Relaxed point defects in Al2GaTe3 (C2/m)

Each is one defect in a periodic cell, named by the atoms that it adds and removes. Nearby atoms may have rearranged, and its site needn't be the most stable one. Unless it was free, the lattice is the bulk crystal's, which may come from another functional.

Sb in place of one Te atom (Al16Ga8SbTe23, charge -1), relaxed in r2SCAN+rVV10:
48
Lattice="-8.9261 -6.1258 -0.1113 -2.9147 4.0839 10.2201 -6.0114 6.1258 -10.3314" pbc="T T T"
Te -12.305 2.029 -9.818
Al -14.062 0.002 -9.465
Ga -11.626 2.049 -7.186
Te -9.805 4.054 -7.092
Sb -6.435 6.118 -6.99
Al -13.864 1.922 -6.12
Al -4.942 4.186 -5.997
Al -10.125 0.004 -4.479
Al -10.09 4.089 -4.476
Te -8.724 -2.042 -3.473
Te -14.038 2.05 -3.462
Te -8.714 2.031 -3.464
Te -8.697 6.125 -3.462
Te -5.101 -0.012 -3.356
Ga -12.291 4.057 -3.35
Ga -12.318 -0.006 -3.34
Te -5.119 4.072 -3.34
Ga -3.377 2.05 -3.223
Al -9.832 -2.046 -0.981
Al -9.838 2.036 -0.981
Al -9.822 6.125 -0.979
Te -11.551 -0.004 -0.737
Te -11.544 4.087 -0.743
Te -2.602 2.025 -0.632
Te -15.215 2.06 0.407
Te -6.27 -0.001 0.509
Te -6.279 4.083 0.513
Al -7.982 -2.052 0.766
Al -7.985 2.04 0.765
Al -7.98 6.144 0.777
Ga -14.551 2.064 3.033
Te -12.756 0.025 3.126
Ga -5.493 0.007 3.106
Te -12.757 4.085 3.134
Ga -5.53 4.082 3.115
Te -9.107 -2.013 3.236
Te -9.104 2.03 3.248
Te -3.764 2.062 3.228
Te -9.11 6.102 3.246
Al -7.697 -0.014 4.233
Al -7.721 4.078 4.243
Al -13.031 0.003 5.739
Al -4.072 2.046 5.846
Te -11.613 -2.035 6.719
Te -8.011 -0.009 6.855
Ga -6.269 2.029 6.984
Al -3.763 4.077 9.34
Te -5.52 2.046 9.574

Sb in place of one Te atom (Al16Ga8SbTe23, charge +1), relaxed in r2SCAN+rVV10:
48
Lattice="-8.9261 -6.1258 -0.1113 -2.9147 4.0839 10.2201 -6.0114 6.1258 -10.3314" pbc="T T T"
Al -14.034 -0.008 -9.222
Ga -11.662 2.043 -7.201
Te -9.835 4.041 -7.113
Sb -6.491 6.093 -6.869
Al -13.901 1.995 -6.121
Al -4.936 4.07 -6.011
Al -10.142 0.029 -4.497
Al -10.105 4.076 -4.484
Te -8.683 -1.986 -3.498
Te -8.721 2.032 -3.475
Te -14.069 2.054 -3.465
Ga -12.339 0.007 -3.366
Ga -12.307 4.071 -3.358
Te -8.666 6.083 -3.449
Te -5.028 0 -3.334
Ga -3.317 2.054 -3.262
Te -5.111 4.056 -3.344
Al -9.827 -1.958 -1.039
Al -9.857 2.048 -0.994
Al -9.825 6.051 -0.998
Te -11.587 0.017 -0.757
Te -11.591 4.079 -0.745
Te -2.535 2.076 -0.598
Te -15.371 2.052 0.349
Te -6.458 -4.105 0.458
Te -6.272 0.002 0.503
Te -6.263 4.071 0.51
Al -8.035 -1.978 0.795
Al -8 2.041 0.754
Al -8.024 6.056 0.816
Ga -14.544 2.043 3.007
Te -12.721 0.034 3.096
Ga -5.497 0.008 3.104
Te -12.812 4.086 3.086
Ga -5.483 4.084 3.096
Te -9.104 2.043 3.245
Te -3.726 2.04 3.238
Te -9.149 -1.971 3.253
Te -9.142 6.034 3.274
Al -7.696 0.023 4.249
Al -7.676 4.04 4.252
Al -12.951 0.037 5.737
Al -3.986 2.035 5.871
Te -11.522 -2.014 6.767
Te -7.982 0.041 6.873
Ga -6.197 2.041 6.978
Al -3.846 4.1 9.252
Te -5.441 2.042 9.635

Sb in place of one Te atom (Al16Ga8SbTe23, atomic moments summing to 0.5 μB), relaxed in r2SCAN+rVV10:
48
Lattice="-8.9261 -6.1258 -0.1113 -2.9147 4.0839 10.2201 -6.0114 6.1258 -10.3314" pbc="T T T"
Te -12.329 2.069 -9.859
Al -14.005 -0.004 -9.603
Ga -11.484 2.043 -7.294
Te -9.812 4.127 -7.072
Te -6.185 6.126 -7.006
Al -13.699 2.032 -6.141
Al -4.786 4.071 -6.043
Al -10.103 4.088 -4.45
Al -9.992 0.004 -4.432
Te -13.988 2.014 -3.52
Te -8.692 -2.08 -3.386
Te -8.703 2.081 -3.373
Te -5.06 4.091 -3.419
Te -8.733 6.132 -3.438
Ga -12.237 -0.012 -3.338
Te -5.142 0.008 -3.34
Ga -12.306 4.092 -3.336
Ga -3.363 2.014 -3.233
Al -9.893 6.114 -0.974
Al -9.887 -2.056 -0.945
Al -9.896 2.046 -0.929
Te -11.602 -0.009 -0.722
Te -11.619 4.084 -0.712
Te -2.666 2.024 -0.623
Te -15.242 2.007 0.339
Te -6.328 0.003 0.542
Te -6.318 4.069 0.527
Al -8.04 -2.035 0.786
Al -8.042 2.043 0.804
Al -8.035 6.109 0.752
Ga -14.412 2.041 2.915
Te -12.725 -0.039 3.137
Ga -5.57 0.004 3.139
Ga -5.565 4.085 3.132
Sb -12.778 4.079 3.156
Te -9.157 6.125 3.239
Te -9.147 -2.062 3.268
Te -9.171 2.043 3.28
Te -3.836 2.036 3.258
Al -7.768 -0.014 4.267
Al -7.766 4.082 4.261
Al -13.003 0 5.759
Al -4.123 2.04 5.876
Te -11.635 -2.064 6.759
Te -8.058 -0.011 6.883
Ga -6.324 2.038 7.004
Al -3.851 4.075 9.342
Te -5.577 2.044 9.603
